Relaxed structures from a DFT study of C on Zr's site in HfZrO4 (P21)

They can include metastable forms and reference structures, such as a clean host or a free molecule. Learned potentials proposed many of the starting structures, and made any amorphous part.

A periodic cell (CHf16O64Zr15, charge -1, net moment 1 μB), relaxed in DD-RSH-CAM:
96
Lattice="-0.0046 0 10.5321 10.0993 0 5.2652 -0.0023 10.1551 5.266" pbc="T T T"
O 2.333 1.163 1.918
O 5.219 1.25 3.808
O 0.162 6.391 3.827
O 0.098 1.186 3.997
O 2.866 0.688 4.54
O 7.861 0.745 4.52
O 2.83 5.799 4.515
Hf 3.845 2.444 5.097
Hf 1.128 0.037 5.421
Hf 1.142 5.066 5.422
O 2.2 3.279 5.904
O 7.154 3.217 5.95
O 2.267 8.522 6.075
O 9.807 1.169 6.42
O 4.848 1.254 6.429
O 4.875 6.317 6.444
O 4.844 3.785 6.722
O 7.208 0.727 7.187
O 2.192 0.767 7.167
O 7.227 5.769 7.176
O 2.211 5.863 7.155
Zr 6.223 2.518 7.732
Zr 1.176 2.546 7.765
Zr 6.277 7.541 7.758
Zr 1.17 7.599 7.755
Zr 8.974 0.077 8.071
Zr 8.952 4.994 8.069
Zr 3.841 5.06 8.08
Zr 3.922 10.091 8.097
O 7.874 3.263 8.605
O 2.844 8.367 8.639
O 7.908 8.374 8.622
O 2.843 3.295 8.656
O 5.156 1.246 9.068
O 0.163 1.286 9.127
O 0.138 6.314 9.11
O 5.173 6.336 9.099
O 0.203 3.785 9.333
O 5.238 3.795 9.348
O 0.191 8.841 9.333
O 5.197 8.881 9.376
O 10.082 3.938 9.482
O 2.802 0.755 9.813
O 7.808 0.784 9.781
O 2.797 5.815 9.824
O 7.834 5.901 9.79
Hf 8.943 2.506 10.346
Hf 3.929 2.467 10.351
Hf 3.827 7.588 10.38
Hf 8.905 7.605 10.357
Hf 1.099 0.043 10.704
Hf 1.076 5.072 10.748
Hf 6.238 5.061 10.698
Hf 6.252 10.139 10.724
O 2.147 3.158 11.338
O 7.279 3.319 11.276
O 2.206 8.379 11.278
O 7.255 8.368 11.266
O 4.949 1.206 11.7
O 4.859 6.334 11.731
O 9.916 6.353 11.72
O 9.906 1.306 11.803
O 4.899 3.808 11.958
O 9.977 3.825 12.035
O 4.883 8.866 12.012
O 9.967 8.87 11.995
O 7.264 0.757 12.434
C 2.606 2.457 12.4
O 2.179 5.811 12.426
O 7.236 5.834 12.447
Zr 6.257 2.522 12.987
Zr 1.158 7.635 12.991
Zr 6.253 7.622 13.029
Zr 8.906 0.029 13.345
Zr 3.88 5.122 13.285
Zr 8.894 5.052 13.336
Zr 3.815 10.12 13.331
O 2.863 3.122 13.523
O 7.873 3.307 13.915
O 2.828 8.339 13.924
O 7.891 8.39 13.904
O 5.208 6.343 14.36
O 5.09 3.802 14.608
O 0.164 8.925 14.633
O 5.18 8.864 14.658
O 7.862 5.839 15.082
Hf 8.904 7.611 15.612
Hf 8.933 2.546 15.699
Hf 3.839 7.59 15.667
Hf 6.204 5.024 15.969
Hf 6.256 10.095 15.967
O 7.266 8.347 16.542
O 9.707 3.941 17.049
O 9.947 6.423 16.99
O 9.926 8.929 17.23
O 4.916 8.827 17.292

A periodic cell (CHf16O64Zr15, charge -2), relaxed in DD-RSH-CAM:
96
Lattice="-0.0046 0 10.5321 10.0993 0 5.2652 -0.0023 10.1551 5.266" pbc="T T T"
Zr 3.731 0.056 2.778
O 2.854 3.237 3.26
O 5.221 1.344 3.847
O 0.162 6.43 3.814
O 0.105 1.269 4.002
O 2.887 5.74 4.51
O 2.875 0.716 4.597
Hf 3.894 2.53 5.15
Hf 6.223 0.024 5.397
Hf 1.111 0.088 5.403
Hf 1.163 5.137 5.45
O 2.046 8.059 5.766
O 2.202 3.299 5.966
O 7.198 3.28 5.96
O 9.832 1.224 6.408
O 4.862 1.28 6.456
O 4.866 6.346 6.453
O 4.854 3.805 6.73
O 7.219 0.749 7.16
O 2.162 0.766 7.202
O 2.17 5.792 7.233
O 7.224 5.822 7.197
O 1.901 9.967 7.292
Zr 1.223 7.769 7.65
Zr 6.266 2.535 7.717
Zr 6.194 7.634 7.747
Zr 1.164 2.587 7.751
Zr 9.014 0.137 8.037
Zr 8.967 5.04 8.064
Zr 3.828 5.096 8.105
O 7.916 3.281 8.581
O 2.932 8.165 8.632
O 7.872 8.413 8.599
O 2.851 3.253 8.725
O 0.16 1.343 9.124
O 5.169 1.278 9.065
O 0.173 6.414 9.129
O 5.194 6.362 9.115
O 5.27 3.812 9.337
O 0.251 3.853 9.331
O 0.168 8.929 9.288
O 5.188 8.938 9.316
O 10.094 4 9.505
O 7.809 0.811 9.771
O 7.852 5.885 9.804
O 2.839 0.686 9.878
O 2.866 5.719 9.899
Hf 3.979 2.469 10.295
Hf 8.947 2.563 10.347
Hf 8.893 7.637 10.336
Hf 3.842 7.627 10.368
Hf 6.247 5.092 10.708
Hf 1.032 5.231 10.701
O 2.158 8.382 11.225
O 7.183 8.363 11.207
O 7.261 3.339 11.266
O 4.924 1.258 11.687
O 2.426 2.793 11.718
O 4.871 6.368 11.743
O 9.887 6.37 11.735
O 9.896 1.353 11.806
O 9.784 8.869 11.869
O 4.879 3.825 11.979
O 9.958 3.858 12.032
O 4.85 8.909 11.953
O 7.233 0.78 12.429
O 2.151 5.842 12.424
O 7.234 5.861 12.459
C 2.806 2.347 12.864
Zr 6.261 2.56 13.023
Zr 1.139 7.696 12.978
Zr 6.253 7.685 12.99
Zr 8.897 0.077 13.341
Zr 8.927 5.135 13.321
Zr 3.882 5.191 13.286
Zr 3.814 10.137 13.312
O 2.877 8.33 13.828
O 7.91 3.348 13.903
O 7.892 8.426 13.878
O 5.222 6.402 14.354
O 0.14 8.954 14.545
O 5.147 3.873 14.616
O 5.205 8.914 14.586
O 7.859 0.797 15.043
O 7.891 5.883 15.088
Hf 3.863 7.592 15.614
Hf 8.889 7.701 15.588
Hf 8.977 2.596 15.688
Hf 6.24 5.085 15.988
Hf 1.089 10.14 15.987
Hf 6.233 10.136 15.952
O 7.21 8.382 16.52
O 9.801 3.995 17.036
O 9.904 6.507 16.996
O 4.794 8.877 17.202
O 9.887 8.989 17.18

A periodic cell (CHf16O64Zr15, charge -3, net moment 1 μB), relaxed in DD-RSH-CAM:
96
Lattice="-0.0046 0 10.5321 10.0993 0 5.2652 -0.0023 10.1551 5.266" pbc="T T T"
Zr 3.743 0.017 2.733
O 5.19 1.329 3.801
O 0.177 6.426 3.82
O 0.096 1.254 3.994
O 2.853 0.747 4.516
O 7.846 0.792 4.508
O 2.904 5.731 4.526
Hf 3.867 2.531 5.067
Hf 6.215 0.027 5.409
Hf 1.124 0.088 5.397
Hf 1.177 5.125 5.449
O 2.055 8.038 5.784
O 2.198 3.278 5.926
O 7.181 3.253 5.975
O 9.821 1.202 6.41
O 4.842 1.296 6.418
O 4.88 6.339 6.459
O 4.862 3.812 6.75
O 7.201 0.738 7.175
O 2.177 0.763 7.203
O 2.18 5.765 7.233
O 7.236 5.823 7.207
O 1.897 9.93 7.324
Zr 6.204 7.618 7.747
Zr 1.228 7.734 7.672
Zr 6.222 2.527 7.753
Zr 1.187 2.584 7.771
Zr 9.005 0.118 8.047
Zr 8.959 5.038 8.079
Zr 3.831 5.062 8.136
O 7.879 3.292 8.608
O 2.966 8.16 8.617
O 7.882 8.395 8.606
O 2.859 3.249 8.694
O 0.156 1.331 9.124
O 5.139 1.268 9.074
O 0.169 6.403 9.11
O 5.216 6.351 9.118
O 0.239 3.842 9.347
O 0.176 8.914 9.308
O 5.19 8.94 9.313
O 5.229 3.794 9.405
O 10.095 3.992 9.505
O 7.813 0.819 9.76
O 7.863 5.881 9.817
O 2.861 5.768 9.892
O 2.808 0.712 9.955
Hf 8.897 7.622 10.349
Hf 8.959 2.558 10.351
Hf 3.848 7.614 10.372
Hf 3.887 2.465 10.474
Hf 6.251 5.07 10.713
Hf 1.117 5.111 10.784
O 2.187 8.42 11.222
O 7.187 8.37 11.212
O 7.3 3.335 11.284
O 2.242 3.352 11.433
O 5.012 1.21 11.69
O 4.895 6.365 11.735
O 9.903 6.356 11.731
O 9.914 1.337 11.798
O 9.784 8.843 11.896
O 4.956 3.828 12.013
O 9.98 3.848 12.042
O 4.857 8.92 11.969
O 7.282 0.76 12.422
C 2.677 2.551 12.51
O 2.2 5.919 12.451
O 7.26 5.87 12.467
Zr 6.289 2.534 13.022
Zr 1.16 7.691 12.978
Zr 6.262 7.671 12.995
Zr 8.915 0.061 13.345
Zr 8.951 5.124 13.337
Zr 3.902 5.158 13.295
Zr 3.828 10.154 13.329
O 2.91 3.293 13.634
O 7.92 3.335 13.917
O 2.872 8.364 13.857
O 7.893 8.42 13.9
O 5.238 6.39 14.363
O 5.181 3.86 14.64
O 0.14 8.944 14.572
O 5.209 8.9 14.591
O 7.898 5.863 15.101
Hf 3.866 7.572 15.617
Hf 8.924 7.652 15.598
Hf 8.96 2.589 15.695
Hf 6.262 10.116 15.931
Hf 6.245 5.064 16.006
Hf 1.079 10.122 16.017
O 7.229 8.359 16.525
O 9.953 6.464 17.001
O 9.726 3.975 17.062
O 4.797 8.856 17.2
O 9.902 8.966 17.19

A periodic cell (CHf16O64Zr15, charge -4), relaxed in DD-RSH-CAM:
96
Lattice="-0.0046 0 10.5321 10.0993 0 5.2652 -0.0023 10.1551 5.266" pbc="T T T"
O 5.21 1.258 3.84
O 0.214 6.442 3.789
O 0.075 1.282 3.98
O 2.842 0.764 4.536
O 7.832 0.751 4.519
Hf 3.852 2.499 5.067
Hf 1.111 0.135 5.409
Hf 1.188 5.12 5.427
O 2.103 8.074 5.837
O 7.131 3.212 5.941
O 2.191 3.277 5.914
O 9.779 1.18 6.424
O 4.817 1.259 6.43
O 4.865 6.304 6.444
O 4.84 3.787 6.707
O 7.181 0.724 7.197
O 2.15 0.801 7.208
O 2.178 5.754 7.211
O 7.23 5.792 7.187
O 2.079 10.119 7.292
Zr 6.227 2.526 7.719
Zr 1.212 7.702 7.686
Zr 1.173 2.602 7.801
Zr 6.236 7.558 7.773
Zr 8.979 0.105 8.071
Zr 8.972 5.041 8.071
Zr 3.842 5.058 8.096
Zr 3.838 10.011 8.142
O 7.861 3.29 8.617
O 7.897 8.387 8.609
O 2.9 3.215 8.659
O 2.926 8.11 8.69
O 0.068 6.507 8.968
O 0.144 1.349 9.133
O 5.166 1.26 9.087
O 5.197 6.31 9.097
O 5.263 3.79 9.34
O 0.185 8.951 9.326
O 0.279 3.869 9.389
O 5.178 8.848 9.409
O 10.069 4.005 9.515
O 7.799 0.791 9.803
O 7.87 5.912 9.783
O 2.836 0.7 9.854
O 2.868 5.635 9.874
Hf 8.944 2.55 10.35
Hf 3.952 2.46 10.363
Hf 8.939 7.644 10.357
Hf 3.705 7.443 10.513
Hf 6.3 5.046 10.682
Hf 6.206 10.123 10.711
Hf 1.138 0.038 10.796
Hf 1.309 4.876 11.112
O 7.251 8.369 11.246
O 2.187 8.583 11.225
O 7.298 3.3 11.292
O 2.185 2.738 11.399
O 4.857 1.191 11.74
O 5.002 6.293 11.7
O 9.928 6.356 11.668
O 9.872 1.348 11.819
O 4.968 3.739 11.943
O 9.858 8.861 11.94
O 9.984 3.851 12.047
O 4.88 8.85 12.039
O 2.469 6.344 12.262
O 7.219 0.734 12.448
C 2.25 3.636 12.495
O 7.311 5.836 12.452
Zr 6.263 2.512 13.037
Zr 6.281 7.617 13.023
Zr 1.156 7.76 12.963
Zr 3.853 5.044 13.204
Zr 3.806 10.145 13.33
Zr 8.897 0.066 13.371
Zr 8.983 5.115 13.354
O 2.866 3.216 13.623
O 7.916 3.304 13.915
O 2.843 8.417 13.899
O 7.894 8.417 13.919
O 5.274 6.378 14.373
O 5.17 3.812 14.593
O 5.192 8.896 14.64
O 0.143 8.988 14.607
O 2.87 5.737 14.975
O 7.901 5.84 15.111
Hf 3.867 7.546 15.586
Hf 8.96 7.612 15.595
Hf 8.951 2.585 15.683
Hf 6.226 5.053 15.964
Hf 6.234 10.089 15.982
O 7.244 8.335 16.522
O 9.591 3.942 17.05
O 10.047 6.409 17.007
O 9.875 8.969 17.195
O 4.857 8.802 17.266

A periodic cell (CHf16O64Zr15, charge +1, net moment 1 μB), relaxed in DD-RSH-CAM:
96
Lattice="-0.0046 0 10.5321 10.0993 0 5.2652 -0.0023 10.1551 5.266" pbc="T T T"
O 2.292 1.207 2.013
O 2.753 3.105 3.066
O 5.21 1.253 3.832
O 0.147 6.365 3.83
O 0.077 1.228 3.938
O 7.859 0.751 4.515
O 2.813 5.818 4.505
O 2.851 0.698 4.559
Hf 3.849 2.448 5.154
Hf 1.134 5.071 5.423
O 7.163 3.231 5.944
O 2.192 3.29 5.935
O 2.288 8.56 6.096
O 9.829 1.151 6.403
O 4.875 6.325 6.441
O 4.85 1.254 6.46
O 4.832 3.792 6.7
O 7.192 0.731 7.184
O 2.21 0.755 7.194
O 7.224 5.757 7.16
O 2.205 5.879 7.151
Zr 1.165 2.545 7.747
Zr 6.232 2.555 7.701
Zr 6.291 7.525 7.747
Zr 1.173 7.612 7.753
Zr 8.89 0.002 7.96
Zr 8.954 4.973 8.051
Zr 3.832 5.079 8.063
Zr 3.948 10.064 8.118
O 7.876 3.252 8.616
O 7.897 8.383 8.621
O 2.846 3.288 8.682
O 2.84 8.372 8.657
O 0.149 1.279 9.094
O 5.228 1.252 9.098
O 0.149 6.338 9.124
O 5.165 6.344 9.103
O 0.212 3.788 9.323
O 5.255 3.808 9.298
O 0.183 8.897 9.336
O 5.19 8.884 9.377
O 10.092 3.908 9.482
O 7.964 0.723 9.802
O 2.823 0.771 9.829
O 2.8 5.804 9.824
O 7.82 5.892 9.776
Hf 3.991 2.472 10.259
Hf 8.887 2.579 10.408
Hf 3.827 7.579 10.378
Hf 8.891 7.588 10.353
Hf 1.096 0.013 10.65
Hf 1.051 5.113 10.725
Hf 6.218 5.085 10.689
Hf 6.243 10.142 10.709
Hf 1.197 10.123 10.759
O 7.22 3.327 11.269
O 2.207 8.366 11.299
O 7.266 8.393 11.271
O 2.245 3.099 11.455
O 4.884 1.233 11.72
O 9.941 1.291 11.739
O 4.85 6.339 11.74
O 9.908 6.344 11.732
O 4.831 3.795 11.935
O 9.927 3.809 12.027
O 9.964 8.847 11.965
O 4.882 8.866 12.005
O 7.255 0.801 12.415
O 2.162 5.798 12.422
O 7.221 5.833 12.43
C 2.386 2.465 12.571
Zr 6.212 2.546 13.005
Zr 1.151 7.608 13.021
Zr 6.242 7.618 13.022
Zr 8.884 0.021 13.329
Zr 8.878 5.074 13.342
Zr 3.87 5.153 13.281
Zr 3.843 10.103 13.35
O 7.847 3.33 13.918
O 2.829 8.347 13.933
O 7.899 8.375 13.876
O 5.197 6.349 14.356
O 5.043 3.796 14.584
O 0.158 8.903 14.622
O 5.194 8.875 14.663
O 7.857 5.862 15.071
Hf 8.912 7.641 15.613
Hf 8.938 2.546 15.679
Hf 3.842 7.603 15.67
Hf 6.202 5.038 15.948
Hf 6.275 10.114 15.984
O 7.282 8.378 16.542
O 9.758 3.916 17.049
O 9.929 6.429 16.987
O 4.95 8.849 17.29
O 9.939 8.915 17.254
